Relaxed structures: P63/mmc Mg(0001) on Fm-3m AcH2(111)

7 cells of Mg(0001) on 4 of AcH2(111), with [41-50] along [10-1]; the film is strained by +0.4% and +0.4% in the plane and +0.0% along its normal. The learned potential PET-MAD placed the film on the substrate, for up to three pairs of terminations. DFT then relaxed up to 6 Å on each side of the interface, with the rest of the substrate held and the rest of the film rigid, and the same atoms of each slab alone.

The interface (Ac16H32Mg35), relaxed in r2SCAN+rVV10:
83
Lattice="8.3457 0 0 -4.1728 7.2276 0 0 0 38.4" pbc="T T F"
H -0.007 2.416 7.003
H 4.166 2.416 7.003
H -2.093 6.03 7.003
H 2.08 6.03 7.003
Ac 4.166 0.003 7.758
Ac 8.339 0.003 7.758
Ac 2.079 3.617 7.758
Ac 6.252 3.617 7.758
H 2.071 1.207 8.572
H 6.244 1.207 8.572
H -0.015 4.821 8.572
H 4.158 4.821 8.572
H 0.005 0.005 10.243
H 4.178 0.005 10.243
H -2.082 3.619 10.243
H 2.091 3.619 10.243
Ac 2.088 1.206 11.126
Ac 6.261 1.206 11.126
Ac 0.002 4.82 11.126
Ac 4.175 4.82 11.126
H 0 2.409 11.925
H 4.173 2.409 11.925
H -2.086 6.023 11.925
H 2.086 6.023 11.925
H 2.086 1.205 13.629
H 6.259 1.205 13.629
H 0 4.818 13.629
H 4.173 4.818 13.629
Ac -0.018 2.424 14.478
Ac 4.197 2.423 14.478
Ac -2.092 5.998 14.48
Ac 2.087 6.022 14.472
H 0.004 0.013 15.335
H 4.161 0.007 15.33
H 2.083 3.606 15.329
H 6.256 3.616 15.418
H -0.021 2.441 17.025
H 4.247 2.413 17.024
H -2.089 5.965 17.027
H 2.103 6.016 17.002
Ac 0.004 0.02 17.879
H 2.1 1.196 17.941
Ac 2.136 3.599 17.873
Ac -0.006 7.199 17.871
Ac -2.064 3.609 18.04
H 6.231 1.149 18.526
H 0.084 4.797 18.503
H 4.174 4.87 18.525
Mg 5.878 0.572 20.859
Mg 0.779 4.775 20.873
Mg 3.85 5.473 20.885
Mg 0.39 1.712 21.101
Mg 3.395 2.437 21.087
Mg -1.642 6.692 21.092
Mg -2.062 3.604 21.471
Mg 7.45 0.158 23.622
Mg 2.673 4.28 23.636
Mg 0.287 6.342 23.624
Mg 2.076 1.183 23.733
Mg 5.054 2.18 23.782
Mg -0.265 3.26 23.787
Mg -2.736 5.335 23.774
Mg 5.662 0.501 26.279
Mg 0.297 1.534 26.279
Mg 3.278 2.566 26.279
Mg 6.258 3.599 26.279
Mg 0.893 4.631 26.279
Mg 3.874 5.664 26.279
Mg -1.491 6.696 26.279
Mg 7.453 0.156 28.872
Mg 2.088 1.188 28.872
Mg 5.068 2.221 28.872
Mg -0.297 3.253 28.872
Mg 2.684 4.286 28.872
Mg -2.681 5.318 28.872
Mg 0.299 6.351 28.872
Mg 5.663 0.501 31.484
Mg 0.298 1.534 31.484
Mg 3.279 2.566 31.484
Mg 6.259 3.599 31.484
Mg 0.894 4.631 31.484
Mg 3.875 5.664 31.484
Mg -1.491 6.696 31.484

The strained slab of P63/mmc Mg(0001) alone (Mg35), relaxed in r2SCAN+rVV10:
35
Lattice="8.3457 0 0 -4.1728 7.2276 0 0 0 24" pbc="T T F"
Mg 5.683 0.502 6.767
Mg 0.318 1.535 6.768
Mg 3.299 2.567 6.768
Mg -2.067 3.6 6.768
Mg 0.914 4.633 6.768
Mg 3.894 5.665 6.767
Mg -1.471 6.698 6.768
Mg 7.449 0.165 9.422
Mg 2.084 1.198 9.422
Mg 5.065 2.23 9.422
Mg -0.3 3.263 9.422
Mg 2.68 4.295 9.422
Mg -2.685 5.328 9.422
Mg 0.296 6.36 9.422
Mg 5.673 0.51 11.998
Mg 0.308 1.543 11.998
Mg 3.289 2.575 11.998
Mg -2.076 3.608 11.998
Mg 0.904 4.64 11.998
Mg 3.885 5.673 11.998
Mg -1.48 6.705 11.998
Mg 7.464 0.165 14.591
Mg 2.099 1.198 14.591
Mg 5.079 2.23 14.591
Mg -0.286 3.263 14.591
Mg 2.695 4.295 14.591
Mg -2.67 5.327 14.591
Mg 0.31 6.36 14.591
Mg 5.674 0.51 17.203
Mg 0.309 1.543 17.203
Mg 3.29 2.575 17.203
Mg -2.076 3.608 17.203
Mg 0.905 4.64 17.203
Mg 3.886 5.673 17.203
Mg -1.479 6.705 17.203
